Relaxed point defects in MoCoPt2 (P4/mmm)

Each is one defect in a periodic cell, named by the atoms that it adds and removes. Nearby atoms may have rearranged, and its site needn't be the most stable one. Unless it was free, the lattice is the bulk crystal's, which may come from another functional.

One Co vacancy (Co15Mo16Pt32, net moment 12.3 μB), relaxed in r2SCAN:
63
Lattice="-7.6204 7.6204 0 0 -7.6204 -7.8641 -15.2408 -15.2408 -15.7282" pbc="T T T"
Pt -15.24 -20.953 -21.633
Pt -17.143 -19.051 -21.633
Pt -19.049 -17.146 -21.626
Pt -20.956 -15.239 -21.626
Mo -19.044 -15.233 -19.667
Mo -15.248 -15.233 -19.654
Mo -19.044 -11.438 -19.654
Pt -11.428 -17.146 -17.695
Pt -13.336 -15.239 -17.695
Pt -15.24 -13.332 -17.688
Pt -17.143 -11.43 -17.688
Co -13.336 -13.331 -15.728
Mo -15.183 -11.373 -15.728
Co -17.141 -9.525 -15.728
Mo -19.053 -7.622 -15.728
Pt -11.431 -13.332 -13.769
Pt -7.62 -13.339 -13.769
Pt -9.529 -11.43 -13.769
Pt -17.143 -7.621 -13.769
Pt -13.336 -11.432 -13.74
Pt -15.242 -9.525 -13.74
Pt -11.429 -9.525 -13.74
Pt -13.336 -7.619 -13.74
Co -13.336 -9.525 -11.8
Co -9.525 -9.525 -11.796
Co -5.715 -9.525 -11.793
Mo -11.423 -7.613 -11.79
Co -17.146 -5.715 -11.796
Co -13.336 -5.715 -11.796
Mo -15.248 -3.818 -11.803
Pt -7.622 -9.525 -9.852
Pt -3.809 -9.525 -9.852
Pt -5.715 -7.619 -9.852
Pt -13.336 -3.812 -9.852
Pt -9.522 -7.621 -9.824
Pt -11.431 -5.712 -9.824
Pt -7.62 -5.719 -9.824
Pt -9.529 -3.81 -9.824
Co -9.525 -5.715 -7.864
Co -5.715 -5.72 -7.864
Mo -11.489 -3.752 -7.864
Mo -7.618 -3.808 -7.864
Co -9.53 -1.905 -7.864
Mo -15.183 -0.058 -7.864
Mo -11.489 -0.058 -7.864
Pt -3.811 -5.719 -5.905
Pt -5.715 -3.812 -5.897
Pt -7.623 -1.905 -5.897
Pt -9.529 0 -5.905
Co -1.905 -1.905 -3.932
Mo -7.628 0.007 -3.938
Co -9.525 1.905 -3.932
Co -5.715 1.905 -3.932
Mo -11.423 3.803 -3.938
Mo -7.628 3.803 -3.926
Pt -0.002 -1.905 -1.967
Pt -1.908 0 -1.959
Pt -3.811 1.902 -1.959
Pt -5.715 3.808 -1.967
Co -1.905 1.905 0
Mo -3.812 3.812 0
Co -5.715 5.715 0
Mo -7.618 7.618 0
